Relaxed structures from a DFT study of RhCl(PF3)2 adsorbed on Rh(111) precovered with 2.5 Cl per nm²

They can include metastable forms and reference structures, such as a clean host or a free molecule. Learned potentials proposed many of the starting structures, and made any amorphous part.

A slab (Cl4Rh100), relaxed in rev-vdW-DF2 with the first 50 atoms held:
104
Lattice="13.4753 0 0 -6.7377 11.67 0 0 0 22.5" pbc="T T F"
Rh 0 1.556 6
Rh 2.695 1.556 6
Rh 5.39 1.556 6
Rh 8.085 1.556 6
Rh 10.78 1.556 6
Rh -1.347 3.89 6
Rh 1.348 3.89 6
Rh 4.043 3.89 6
Rh 6.738 3.89 6
Rh 9.433 3.89 6
Rh -2.695 6.224 6
Rh 0 6.224 6
Rh 2.695 6.224 6
Rh 5.39 6.224 6
Rh 8.085 6.224 6
Rh -4.043 8.558 6
Rh -1.347 8.558 6
Rh 1.348 8.558 6
Rh 4.043 8.558 6
Rh 6.738 8.558 6
Rh -5.39 10.892 6
Rh -2.695 10.892 6
Rh 0 10.892 6
Rh 2.695 10.892 6
Rh 5.39 10.892 6
Rh 1.348 0.778 8.2
Rh 4.043 0.778 8.2
Rh 6.738 0.778 8.2
Rh 9.433 0.778 8.2
Rh 12.128 0.778 8.2
Rh 0 3.112 8.2
Rh 2.695 3.112 8.2
Rh 5.39 3.112 8.2
Rh 8.085 3.112 8.2
Rh 10.78 3.112 8.2
Rh -1.347 5.446 8.2
Rh 1.348 5.446 8.2
Rh 4.043 5.446 8.2
Rh 6.738 5.446 8.2
Rh 9.433 5.446 8.2
Rh -2.695 7.78 8.2
Rh 0 7.78 8.2
Rh 2.695 7.78 8.2
Rh 5.39 7.78 8.2
Rh 8.085 7.78 8.2
Rh -4.043 10.114 8.2
Rh -1.347 10.114 8.2
Rh 1.348 10.114 8.2
Rh 4.043 10.114 8.2
Rh 6.738 10.114 8.2
Rh 10.78 0.002 10.349
Rh 1.346 7.001 10.349
Rh 2.694 9.337 10.35
Rh 0.002 0.016 10.382
Rh 2.697 0 10.357
Rh 5.389 0.001 10.355
Rh 8.083 0.016 10.381
Rh -1.346 2.338 10.355
Rh 1.359 2.328 10.381
Rh 4.043 2.332 10.357
Rh 6.726 2.327 10.382
Rh 9.433 2.339 10.354
Rh -2.696 4.668 10.434
Rh -0.003 4.665 10.355
Rh 2.682 4.658 10.382
Rh 5.404 4.658 10.381
Rh 8.089 4.665 10.355
Rh -4.038 7 10.355
Rh -1.351 6.999 10.354
Rh 4.043 6.998 10.351
Rh 6.74 7 10.35
Rh -5.375 9.329 10.381
Rh -2.694 9.35 10.382
Rh -0.015 9.33 10.381
Rh 5.393 9.338 10.351
Rh 10.778 1.515 12.515
Rh 2.679 1.565 12.546
Rh 5.405 1.562 12.546
Rh 4.045 3.931 12.521
Rh 0.034 6.247 12.515
Rh 2.702 6.242 12.524
Rh 5.386 6.242 12.525
Rh 8.051 6.244 12.516
Rh 1.367 8.555 12.524
Rh 4.043 8.558 12.523
Rh 6.72 8.553 12.525
Rh -5.425 10.87 12.521
Rh -2.693 10.876 12.546
Rh 0.034 10.873 12.522
Rh 2.708 10.877 12.524
Rh 5.378 10.877 12.524
Rh -0.007 1.508 12.559
Rh 8.094 1.509 12.557
Rh -1.37 3.903 12.56
Rh 1.386 3.92 12.559
Rh 6.701 3.92 12.562
Rh 9.457 3.902 12.562
Rh -2.693 6.197 12.562
Rh -4.087 8.575 12.562
Rh -1.302 8.574 12.557
Cl 4.036 0.782 14.415
Cl -0.002 3.113 14.403
Cl 8.077 3.112 14.406
Cl -2.699 7.787 14.406

A slab (Cl4Rh100), relaxed in rev-vdW-DF2 with the first 50 atoms held:
104
Lattice="13.4753 0 0 -6.7377 11.67 0 0 0 22.5" pbc="T T F"
Rh 0 1.556 6
Rh 2.695 1.556 6
Rh 5.39 1.556 6
Rh 8.085 1.556 6
Rh 10.78 1.556 6
Rh -1.347 3.89 6
Rh 1.348 3.89 6
Rh 4.043 3.89 6
Rh 6.738 3.89 6
Rh 9.433 3.89 6
Rh -2.695 6.224 6
Rh 0 6.224 6
Rh 2.695 6.224 6
Rh 5.39 6.224 6
Rh 8.085 6.224 6
Rh -4.043 8.558 6
Rh -1.347 8.558 6
Rh 1.348 8.558 6
Rh 4.043 8.558 6
Rh 6.738 8.558 6
Rh -5.39 10.892 6
Rh -2.695 10.892 6
Rh 0 10.892 6
Rh 2.695 10.892 6
Rh 5.39 10.892 6
Rh 1.348 0.778 8.2
Rh 4.043 0.778 8.2
Rh 6.738 0.778 8.2
Rh 9.433 0.778 8.2
Rh 12.128 0.778 8.2
Rh 0 3.112 8.2
Rh 2.695 3.112 8.2
Rh 5.39 3.112 8.2
Rh 8.085 3.112 8.2
Rh 10.78 3.112 8.2
Rh -1.347 5.446 8.2
Rh 1.348 5.446 8.2
Rh 4.043 5.446 8.2
Rh 6.738 5.446 8.2
Rh 9.433 5.446 8.2
Rh -2.695 7.78 8.2
Rh 0 7.78 8.2
Rh 2.695 7.78 8.2
Rh 5.39 7.78 8.2
Rh 8.085 7.78 8.2
Rh -4.043 10.114 8.2
Rh -1.347 10.114 8.2
Rh 1.348 10.114 8.2
Rh 4.043 10.114 8.2
Rh 6.738 10.114 8.2
Rh 8.091 0 10.355
Rh 1.348 2.334 10.352
Rh 4.042 2.348 10.382
Rh 6.739 2.335 10.351
Rh 12.127 2.331 10.354
Rh 9.434 2.35 10.384
Rh 0.002 4.67 10.353
Rh 2.697 4.673 10.355
Rh 5.391 4.673 10.356
Rh 8.085 4.672 10.358
Rh 10.778 4.67 10.354
Rh -1.361 6.993 10.385
Rh 1.361 7.011 10.411
Rh 4.047 7.002 10.358
Rh 6.737 7.002 10.437
Rh 9.429 7 10.358
Rh -2.695 9.335 10.351
Rh 0.003 9.331 10.355
Rh 2.696 9.336 10.356
Rh 5.392 9.332 10.358
Rh 8.081 9.333 10.357
Rh -4.055 11.663 10.382
Rh -1.333 11.662 10.379
Rh 4.042 11.654 10.411
Rh 6.734 11.665 10.355
Rh 0.006 1.587 12.522
Rh 2.694 1.557 12.525
Rh 5.39 1.553 12.525
Rh 8.078 1.579 12.523
Rh 10.787 1.564 12.527
Rh -1.323 3.877 12.521
Rh 1.323 3.87 12.522
Rh 6.732 3.853 12.517
Rh -0.003 6.213 12.527
Rh -4.014 8.581 12.517
Rh -1.372 8.553 12.523
Rh 4.036 8.561 12.514
Rh -2.692 10.893 12.525
Rh 4.038 3.842 12.562
Rh 9.442 3.848 12.562
Rh -2.654 6.237 12.562
Rh 2.657 6.23 12.565
Rh 5.417 6.231 12.566
Rh 8.065 6.236 12.564
Rh 1.34 8.524 12.561
Rh 6.744 8.531 12.567
Rh -5.352 10.92 12.562
Rh -0.039 10.914 12.562
Rh 2.721 10.915 12.561
Rh 5.366 10.922 12.565
Cl 4.029 5.432 14.408
Cl 9.437 5.443 14.406
Cl 1.327 10.126 14.405
Cl 6.743 10.133 14.408

A slab (Cl4Rh100), relaxed in rev-vdW-DF2 with the first 50 atoms held:
104
Lattice="13.4753 0 0 -6.7377 11.67 0 0 0 22.5" pbc="T T F"
Rh 0 1.556 6
Rh 2.695 1.556 6
Rh 5.39 1.556 6
Rh 8.085 1.556 6
Rh 10.78 1.556 6
Rh -1.347 3.89 6
Rh 1.348 3.89 6
Rh 4.043 3.89 6
Rh 6.738 3.89 6
Rh 9.433 3.89 6
Rh -2.695 6.224 6
Rh 0 6.224 6
Rh 2.695 6.224 6
Rh 5.39 6.224 6
Rh 8.085 6.224 6
Rh -4.043 8.558 6
Rh -1.347 8.558 6
Rh 1.348 8.558 6
Rh 4.043 8.558 6
Rh 6.738 8.558 6
Rh -5.39 10.892 6
Rh -2.695 10.892 6
Rh 0 10.892 6
Rh 2.695 10.892 6
Rh 5.39 10.892 6
Rh 1.348 0.778 8.2
Rh 4.043 0.778 8.2
Rh 6.738 0.778 8.2
Rh 9.433 0.778 8.2
Rh 12.128 0.778 8.2
Rh 0 3.112 8.2
Rh 2.695 3.112 8.2
Rh 5.39 3.112 8.2
Rh 8.085 3.112 8.2
Rh 10.78 3.112 8.2
Rh -1.347 5.446 8.2
Rh 1.348 5.446 8.2
Rh 4.043 5.446 8.2
Rh 6.738 5.446 8.2
Rh 9.433 5.446 8.2
Rh -2.695 7.78 8.2
Rh 0 7.78 8.2
Rh 2.695 7.78 8.2
Rh 5.39 7.78 8.2
Rh 8.085 7.78 8.2
Rh -4.043 10.114 8.2
Rh -1.347 10.114 8.2
Rh 1.348 10.114 8.2
Rh 4.043 10.114 8.2
Rh 6.738 10.114 8.2
Rh 8.085 4.669 10.349
Rh 2.693 0.001 10.352
Rh 5.392 -0.001 10.351
Rh -1.333 2.327 10.379
Rh 1.347 2.348 10.381
Rh 4.026 2.325 10.38
Rh 6.739 2.33 10.351
Rh 9.438 2.335 10.352
Rh -2.693 4.685 10.381
Rh 0.003 4.668 10.355
Rh 2.696 4.673 10.355
Rh 5.387 4.667 10.351
Rh -4.04 7.005 10.355
Rh -1.336 6.995 10.383
Rh 1.348 7.001 10.357
Rh 4.027 7.011 10.408
Rh 6.738 7.005 10.351
Rh -5.374 9.345 10.408
Rh -2.694 9.334 10.355
Rh -0.015 9.325 10.383
Rh 2.694 9.335 10.356
Rh 5.389 9.333 10.354
Rh 1.363 11.659 10.381
Rh 4.044 11.667 10.353
Rh 6.728 11.66 10.382
Rh 5.406 1.56 12.523
Rh 8.08 1.568 12.524
Rh 10.764 1.585 12.522
Rh -1.38 3.874 12.522
Rh 1.352 3.878 12.545
Rh 4.082 3.879 12.521
Rh 6.743 3.887 12.524
Rh 9.414 3.884 12.525
Rh -0.015 6.228 12.547
Rh 5.404 6.212 12.526
Rh 8.055 6.196 12.521
Rh 6.754 8.529 12.522
Rh 1.332 8.577 12.518
Rh -2.666 10.914 12.517
Rh -0.001 10.907 12.527
Rh 5.394 10.898 12.543
Rh -0.039 1.577 12.559
Rh 2.742 1.574 12.556
Rh -2.707 6.178 12.558
Rh 2.737 6.236 12.562
Rh 4.05 8.522 12.562
Rh -4.073 8.568 12.559
Rh -1.314 8.586 12.559
Rh -5.384 10.856 12.556
Rh 2.658 10.925 12.563
Cl 1.343 0.782 14.405
Cl 1.348 5.443 14.413
Cl -2.707 7.778 14.402
Cl 4.04 10.119 14.408

A slab (Cl4Rh100), relaxed in rev-vdW-DF2 with the first 50 atoms held:
104
Lattice="13.4753 0 0 -6.7377 11.67 0 0 0 22.5" pbc="T T F"
Rh 0 1.556 6
Rh 2.695 1.556 6
Rh 5.39 1.556 6
Rh 8.085 1.556 6
Rh 10.78 1.556 6
Rh -1.347 3.89 6
Rh 1.348 3.89 6
Rh 4.043 3.89 6
Rh 6.738 3.89 6
Rh 9.433 3.89 6
Rh -2.695 6.224 6
Rh 0 6.224 6
Rh 2.695 6.224 6
Rh 5.39 6.224 6
Rh 8.085 6.224 6
Rh -4.043 8.558 6
Rh -1.347 8.558 6
Rh 1.348 8.558 6
Rh 4.043 8.558 6
Rh 6.738 8.558 6
Rh -5.39 10.892 6
Rh -2.695 10.892 6
Rh 0 10.892 6
Rh 2.695 10.892 6
Rh 5.39 10.892 6
Rh 1.348 0.778 8.2
Rh 4.043 0.778 8.2
Rh 6.738 0.778 8.2
Rh 9.433 0.778 8.2
Rh 12.128 0.778 8.2
Rh 0 3.112 8.2
Rh 2.695 3.112 8.2
Rh 5.39 3.112 8.2
Rh 8.085 3.112 8.2
Rh 10.78 3.112 8.2
Rh -1.347 5.446 8.2
Rh 1.348 5.446 8.2
Rh 4.043 5.446 8.2
Rh 6.738 5.446 8.2
Rh 9.433 5.446 8.2
Rh -2.695 7.78 8.2
Rh 0 7.78 8.2
Rh 2.695 7.78 8.2
Rh 5.39 7.78 8.2
Rh 8.085 7.78 8.2
Rh -4.043 10.114 8.2
Rh -1.347 10.114 8.2
Rh 1.348 10.114 8.2
Rh 4.043 10.114 8.2
Rh 6.738 10.114 8.2
Rh 0 0.018 10.383
Rh 5.392 -0.001 10.353
Rh 8.086 0.016 10.385
Rh -1.346 2.336 10.357
Rh 1.346 2.337 10.353
Rh 4.045 2.336 10.352
Rh 6.739 2.339 10.357
Rh 9.432 2.335 10.356
Rh 10.78 4.65 10.412
Rh -0.004 4.682 10.385
Rh 2.681 4.659 10.383
Rh 5.404 4.677 10.411
Rh 8.089 4.667 10.358
Rh -4.041 6.998 10.353
Rh -1.347 7 10.356
Rh 1.347 7.003 10.355
Rh 4.044 6.996 10.356
Rh 6.736 7.002 10.354
Rh -2.681 9.325 10.38
Rh 0.006 9.337 10.357
Rh 2.695 9.319 10.41
Rh 5.388 9.336 10.354
Rh 8.07 9.329 10.383
Rh -4.042 11.665 10.352
Rh 4.042 11.667 10.353
Rh 2.72 1.536 12.52
Rh 5.359 1.534 12.521
Rh 10.777 1.524 12.517
Rh 4.042 3.877 12.527
Rh -2.723 6.226 12.526
Rh 0.001 6.218 12.546
Rh 2.697 6.204 12.518
Rh 8.106 6.247 12.515
Rh -4.042 8.564 12.526
Rh -5.379 10.893 12.524
Rh -2.697 10.896 12.525
Rh -0.012 10.918 12.522
Rh 2.699 10.896 12.528
Rh 5.39 10.917 12.523
Rh 0.011 1.511 12.56
Rh 8.083 1.514 12.562
Rh -1.376 3.904 12.562
Rh 1.39 3.896 12.559
Rh 6.704 3.898 12.562
Rh 9.461 3.902 12.563
Rh 5.394 6.191 12.56
Rh -1.388 8.585 12.563
Rh 1.377 8.58 12.561
Rh 4.019 8.582 12.562
Rh 6.776 8.582 12.559
Cl 0.002 3.11 14.407
Cl 8.071 3.11 14.408
Cl -0.014 7.795 14.411
Cl 5.389 7.792 14.406

A slab (Cl5F6P2Rh101), relaxed in rev-vdW-DF2 with the first 50 atoms held:
114
Lattice="13.4753 0 0 -6.7377 11.67 0 0 0 25" pbc="T T F"
Rh 0 1.556 6
Rh 2.695 1.556 6
Rh 5.39 1.556 6
Rh 8.085 1.556 6
Rh 10.78 1.556 6
Rh -1.347 3.89 6
Rh 1.348 3.89 6
Rh 4.043 3.89 6
Rh 6.738 3.89 6
Rh 9.433 3.89 6
Rh -2.695 6.224 6
Rh 0 6.224 6
Rh 2.695 6.224 6
Rh 5.39 6.224 6
Rh 8.085 6.224 6
Rh -4.043 8.558 6
Rh -1.347 8.558 6
Rh 1.348 8.558 6
Rh 4.043 8.558 6
Rh 6.738 8.558 6
Rh -5.39 10.892 6
Rh -2.695 10.892 6
Rh 0 10.892 6
Rh 2.695 10.892 6
Rh 5.39 10.892 6
Rh 1.348 0.778 8.2
Rh 4.043 0.778 8.2
Rh 6.738 0.778 8.2
Rh 9.433 0.778 8.2
Rh 12.128 0.778 8.2
Rh 0 3.112 8.2
Rh 2.695 3.112 8.2
Rh 5.39 3.112 8.2
Rh 8.085 3.112 8.2
Rh 10.78 3.112 8.2
Rh -1.347 5.446 8.2
Rh 1.348 5.446 8.2
Rh 4.043 5.446 8.2
Rh 6.738 5.446 8.2
Rh 9.433 5.446 8.2
Rh -2.695 7.78 8.2
Rh 0 7.78 8.2
Rh 2.695 7.78 8.2
Rh 5.39 7.78 8.2
Rh 8.085 7.78 8.2
Rh -4.043 10.114 8.2
Rh -1.347 10.114 8.2
Rh 1.348 10.114 8.2
Rh 4.043 10.114 8.2
Rh 6.738 10.114 8.2
Rh 10.79 0 10.349
Rh 1.353 6.994 10.349
Rh 2.693 9.337 10.347
Rh 0.013 0.006 10.411
Rh -1.342 2.33 10.355
Rh 1.351 2.332 10.357
Rh 4.048 2.328 10.361
Rh 6.734 2.328 10.356
Rh 9.431 2.348 10.381
Rh -2.683 4.661 10.379
Rh 0.006 4.665 10.355
Rh 2.697 4.654 10.411
Rh 5.387 4.667 10.357
Rh 8.074 4.662 10.381
Rh -4.043 7.015 10.381
Rh -1.361 6.996 10.381
Rh 4.04 7.007 10.366
Rh 6.751 6.995 10.383
Rh -5.391 9.339 10.357
Rh -2.692 9.342 10.356
Rh 0 9.345 10.369
Rh 5.384 9.335 10.366
Rh -4.035 11.668 10.361
Rh -1.343 11.667 10.438
Rh 1.339 11.665 10.368
Rh 8.113 1.547 12.521
Rh 10.761 1.533 12.522
Rh 2.692 1.558 12.513
Rh -1.357 3.895 12.545
Rh 6.744 3.899 12.549
Rh 2.696 6.231 12.527
Rh 0.01 6.252 12.521
Rh 5.378 6.264 12.525
Rh -4.047 8.548 12.549
Rh -1.325 8.539 12.521
Rh 1.334 8.527 12.521
Rh 6.697 8.549 12.525
Rh 2.715 10.919 12.52
Rh 5.385 10.888 12.527
Rh -0.005 1.521 12.563
Rh 5.394 1.529 12.564
Rh 9.435 3.849 12.554
Rh 1.375 3.912 12.563
Rh 4.015 3.917 12.564
Rh -2.659 6.243 12.554
Rh 8.046 6.247 12.559
Rh 4.039 8.56 12.591
Rh -5.427 10.903 12.564
Rh -2.67 10.902 12.564
Rh 0.013 10.885 12.621
Cl -0.012 3.119 14.412
Cl 5.388 3.132 14.416
Cl 9.428 5.449 14.405
Cl -4.061 10.106 14.416
Rh 2.549 9.424 14.628
Cl 0.387 10.675 14.935
F 3.058 6.329 15.636
F 5.491 10.496 15.65
F 10.532 0.483 15.917
F 0.783 6.998 15.913
P 2.222 7.654 15.873
P 3.925 10.577 15.878
F 2.449 7.75 17.433
F 3.943 10.332 17.438

A slab (Cl5F6P2Rh101), relaxed in rev-vdW-DF2 with the first 50 atoms held:
114
Lattice="13.4753 0 0 -6.7377 11.67 0 0 0 25" pbc="T T F"
Rh 0 1.556 6
Rh 2.695 1.556 6
Rh 5.39 1.556 6
Rh 8.085 1.556 6
Rh 10.78 1.556 6
Rh -1.347 3.89 6
Rh 1.348 3.89 6
Rh 4.043 3.89 6
Rh 6.738 3.89 6
Rh 9.433 3.89 6
Rh -2.695 6.224 6
Rh 0 6.224 6
Rh 2.695 6.224 6
Rh 5.39 6.224 6
Rh 8.085 6.224 6
Rh -4.043 8.558 6
Rh -1.347 8.558 6
Rh 1.348 8.558 6
Rh 4.043 8.558 6
Rh 6.738 8.558 6
Rh -5.39 10.892 6
Rh -2.695 10.892 6
Rh 0 10.892 6
Rh 2.695 10.892 6
Rh 5.39 10.892 6
Rh 1.348 0.778 8.2
Rh 4.043 0.778 8.2
Rh 6.738 0.778 8.2
Rh 9.433 0.778 8.2
Rh 12.128 0.778 8.2
Rh 0 3.112 8.2
Rh 2.695 3.112 8.2
Rh 5.39 3.112 8.2
Rh 8.085 3.112 8.2
Rh 10.78 3.112 8.2
Rh -1.347 5.446 8.2
Rh 1.348 5.446 8.2
Rh 4.043 5.446 8.2
Rh 6.738 5.446 8.2
Rh 9.433 5.446 8.2
Rh -2.695 7.78 8.2
Rh 0 7.78 8.2
Rh 2.695 7.78 8.2
Rh 5.39 7.78 8.2
Rh 8.085 7.78 8.2
Rh -4.043 10.114 8.2
Rh -1.347 10.114 8.2
Rh 1.348 10.114 8.2
Rh 4.043 10.114 8.2
Rh 6.738 10.114 8.2
Rh 1.355 6.998 10.349
Rh 2.694 9.334 10.349
Rh 4.049 11.668 10.346
Rh 0 0.013 10.383
Rh -1.344 2.337 10.355
Rh 1.36 2.326 10.381
Rh 4.047 2.331 10.356
Rh 6.723 2.341 10.411
Rh 9.431 2.332 10.354
Rh -2.678 4.678 10.407
Rh 0.003 4.667 10.355
Rh 2.682 4.661 10.384
Rh 5.388 4.67 10.358
Rh 8.084 4.665 10.355
Rh -1.346 7.008 10.354
Rh 4.053 7 10.396
Rh 6.737 7 10.355
Rh 9.423 6.992 10.383
Rh -5.377 9.327 10.383
Rh -0.011 9.338 10.395
Rh 5.386 9.336 10.366
Rh -2.693 9.351 10.384
Rh -4.035 11.669 10.355
Rh -1.329 11.665 10.385
Rh 1.34 11.663 10.368
Rh 10.757 1.538 12.523
Rh 2.679 1.561 12.544
Rh 8.104 1.563 12.527
Rh 4.028 3.904 12.518
Rh 9.45 3.869 12.522
Rh 0.024 6.236 12.52
Rh 2.694 6.222 12.527
Rh 8.087 6.23 12.544
Rh 1.338 8.523 12.519
Rh 6.719 8.587 12.524
Rh -5.417 10.877 12.523
Rh -2.704 10.879 12.548
Rh 2.72 10.931 12.521
Rh 5.385 10.894 12.524
Rh -0.009 1.514 12.558
Rh 5.423 1.58 12.563
Rh -1.378 3.9 12.56
Rh 1.379 3.912 12.559
Rh 6.744 3.86 12.565
Rh -2.694 6.184 12.558
Rh 5.354 6.258 12.563
Rh -4.086 8.576 12.565
Rh -1.316 8.562 12.552
Rh 4.045 8.567 12.587
Rh 0.034 10.88 12.613
Cl 4.014 0.792 14.411
Cl -0.012 3.109 14.405
Cl 6.732 5.452 14.412
Cl -2.709 7.776 14.41
Rh 2.558 9.425 14.624
Cl 0.418 10.699 14.933
F 3.033 6.319 15.628
F 5.511 10.445 15.666
F 10.583 0.466 15.919
F 0.764 7.01 15.892
P 2.21 7.654 15.861
P 3.946 10.558 15.882
F 2.427 7.745 17.422
F 3.946 10.313 17.442

A slab (Cl5F6P2Rh101), relaxed in rev-vdW-DF2 with the first 50 atoms held:
114
Lattice="13.4753 0 0 -6.7377 11.67 0 0 0 25" pbc="T T F"
Rh 0 1.556 6
Rh 2.695 1.556 6
Rh 5.39 1.556 6
Rh 8.085 1.556 6
Rh 10.78 1.556 6
Rh -1.347 3.89 6
Rh 1.348 3.89 6
Rh 4.043 3.89 6
Rh 6.738 3.89 6
Rh 9.433 3.89 6
Rh -2.695 6.224 6
Rh 0 6.224 6
Rh 2.695 6.224 6
Rh 5.39 6.224 6
Rh 8.085 6.224 6
Rh -4.043 8.558 6
Rh -1.347 8.558 6
Rh 1.348 8.558 6
Rh 4.043 8.558 6
Rh 6.738 8.558 6
Rh -5.39 10.892 6
Rh -2.695 10.892 6
Rh 0 10.892 6
Rh 2.695 10.892 6
Rh 5.39 10.892 6
Rh 1.348 0.778 8.2
Rh 4.043 0.778 8.2
Rh 6.738 0.778 8.2
Rh 9.433 0.778 8.2
Rh 12.128 0.778 8.2
Rh 0 3.112 8.2
Rh 2.695 3.112 8.2
Rh 5.39 3.112 8.2
Rh 8.085 3.112 8.2
Rh 10.78 3.112 8.2
Rh -1.347 5.446 8.2
Rh 1.348 5.446 8.2
Rh 4.043 5.446 8.2
Rh 6.738 5.446 8.2
Rh 9.433 5.446 8.2
Rh -2.695 7.78 8.2
Rh 0 7.78 8.2
Rh 2.695 7.78 8.2
Rh 5.39 7.78 8.2
Rh 8.085 7.78 8.2
Rh -4.043 10.114 8.2
Rh -1.347 10.114 8.2
Rh 1.348 10.114 8.2
Rh 4.043 10.114 8.2
Rh 6.738 10.114 8.2
Rh 5.402 4.672 10.345
Rh -0.004 9.341 10.348
Rh 2.697 9.336 10.346
Rh 0.005 0.008 10.359
Rh 5.386 0.019 10.382
Rh 10.793 0.01 10.407
Rh -1.345 2.335 10.356
Rh 1.348 2.348 10.38
Rh 4.042 2.336 10.359
Rh 9.431 2.328 10.354
Rh 6.729 2.351 10.395
Rh -2.686 4.67 10.355
Rh 0.002 4.65 10.414
Rh 2.691 4.663 10.37
Rh 8.097 4.659 10.379
Rh -1.344 7.016 10.388
Rh 1.347 6.997 10.352
Rh 4.057 6.99 10.375
Rh 6.737 7.016 10.38
Rh 9.416 6.993 10.375
Rh -5.392 9.342 10.35
Rh -2.698 9.344 10.351
Rh 5.391 9.343 10.352
Rh -4.044 11.661 10.412
Rh 1.33 11.665 10.381
Rh 2.667 1.535 12.515
Rh 8.07 1.54 12.519
Rh -0.004 1.571 12.526
Rh 4.01 3.903 12.522
Rh 6.735 3.869 12.542
Rh 9.422 3.899 12.546
Rh -2.699 6.254 12.517
Rh -0.004 6.252 12.523
Rh 2.697 6.257 12.526
Rh -4.046 8.54 12.514
Rh -1.342 8.529 12.55
Rh 4.005 8.549 12.516
Rh 6.727 8.546 12.537
Rh 1.368 8.56 12.513
Rh 2.69 10.883 12.524
Rh 10.774 1.519 12.561
Rh 5.395 1.59 12.614
Rh -1.334 3.906 12.554
Rh 5.341 6.241 12.553
Rh 8.119 6.245 12.554
Rh -5.371 10.902 12.558
Rh -2.731 10.906 12.557
Rh 0.037 10.897 12.556
Rh 5.347 10.902 12.562
Rh 1.34 3.922 12.813
Cl 10.748 3.112 14.413
Cl 6.724 5.478 14.405
Cl -1.358 10.083 14.395
Cl 6.704 10.071 14.401
Rh 2.973 2.821 14.688
Cl 5.2 1.966 14.959
P 1.277 4.523 14.954
F 0.345 5.885 14.967
F 0.514 1.067 15.931
F 2.352 5.246 15.9
F 0.332 3.848 16.04
P 2.041 1.432 16.082
F -4.12 11.636 16.127
F 2.045 1.722 17.634

A slab (Cl5F6P2Rh101), relaxed in rev-vdW-DF2 with the first 50 atoms held:
114
Lattice="13.4753 0 0 -6.7377 11.67 0 0 0 25" pbc="T T F"
Rh 0 1.556 6
Rh 2.695 1.556 6
Rh 5.39 1.556 6
Rh 8.085 1.556 6
Rh 10.78 1.556 6
Rh -1.347 3.89 6
Rh 1.348 3.89 6
Rh 4.043 3.89 6
Rh 6.738 3.89 6
Rh 9.433 3.89 6
Rh -2.695 6.224 6
Rh 0 6.224 6
Rh 2.695 6.224 6
Rh 5.39 6.224 6
Rh 8.085 6.224 6
Rh -4.043 8.558 6
Rh -1.347 8.558 6
Rh 1.348 8.558 6
Rh 4.043 8.558 6
Rh 6.738 8.558 6
Rh -5.39 10.892 6
Rh -2.695 10.892 6
Rh 0 10.892 6
Rh 2.695 10.892 6
Rh 5.39 10.892 6
Rh 1.348 0.778 8.2
Rh 4.043 0.778 8.2
Rh 6.738 0.778 8.2
Rh 9.433 0.778 8.2
Rh 12.128 0.778 8.2
Rh 0 3.112 8.2
Rh 2.695 3.112 8.2
Rh 5.39 3.112 8.2
Rh 8.085 3.112 8.2
Rh 10.78 3.112 8.2
Rh -1.347 5.446 8.2
Rh 1.348 5.446 8.2
Rh 4.043 5.446 8.2
Rh 6.738 5.446 8.2
Rh 9.433 5.446 8.2
Rh -2.695 7.78 8.2
Rh 0 7.78 8.2
Rh 2.695 7.78 8.2
Rh 5.39 7.78 8.2
Rh 8.085 7.78 8.2
Rh -4.043 10.114 8.2
Rh -1.347 10.114 8.2
Rh 1.348 10.114 8.2
Rh 4.043 10.114 8.2
Rh 6.738 10.114 8.2
Rh 1.361 2.347 10.334
Rh 5.394 0.001 10.353
Rh 8.092 0.002 10.358
Rh 10.785 0.002 10.37
Rh 13.47 0 10.357
Rh 4.058 2.327 10.382
Rh 6.739 2.337 10.357
Rh 12.127 2.333 10.369
Rh 9.406 2.353 10.39
Rh -2.684 4.653 10.384
Rh -0.01 4.676 10.404
Rh 2.693 4.665 10.353
Rh 5.394 4.688 10.382
Rh 8.09 4.666 10.359
Rh -4.039 6.996 10.356
Rh -1.36 6.992 10.383
Rh 1.343 6.999 10.355
Rh 4.047 7.004 10.355
Rh 6.749 6.999 10.384
Rh -2.68 9.325 10.379
Rh 0.004 9.348 10.382
Rh 2.697 9.319 10.41
Rh 5.389 9.333 10.363
Rh 8.072 9.326 10.382
Rh -4.045 11.665 10.354
Rh 0.035 1.535 12.51
Rh 10.774 1.533 12.54
Rh 2.688 1.555 12.519
Rh 1.367 3.873 12.519
Rh 4.035 3.886 12.527
Rh 6.712 3.894 12.519
Rh -2.69 6.231 12.549
Rh 2.696 6.191 12.518
Rh 8.07 6.237 12.545
Rh -4.041 8.589 12.522
Rh -5.38 10.898 12.529
Rh -2.725 10.889 12.52
Rh -0.008 10.886 12.543
Rh 2.711 10.878 12.534
Rh 5.343 1.572 12.56
Rh 8.119 1.568 12.558
Rh 9.431 3.846 12.557
Rh -1.316 3.865 12.623
Rh 0.015 6.188 12.555
Rh 5.383 6.181 12.561
Rh -1.385 8.582 12.562
Rh 1.381 8.567 12.557
Rh 4.023 8.581 12.56
Rh 6.768 8.592 12.555
Rh 5.403 10.934 12.577
Cl 6.707 0.781 14.403
Cl 9.393 5.468 14.409
Cl 0.002 7.787 14.409
Cl 5.384 7.789 14.407
Rh 12.188 0.957 14.65
Cl -1.163 3.441 14.934
F 2.796 10.867 15.505
F -5.743 10.51 15.73
F 1.767 1.1 15.821
P 0.404 0.301 15.88
P 10.521 0.369 15.929
F 9.424 1.448 16.288
F 4.061 11.519 17.394
F 0.243 0.289 17.45
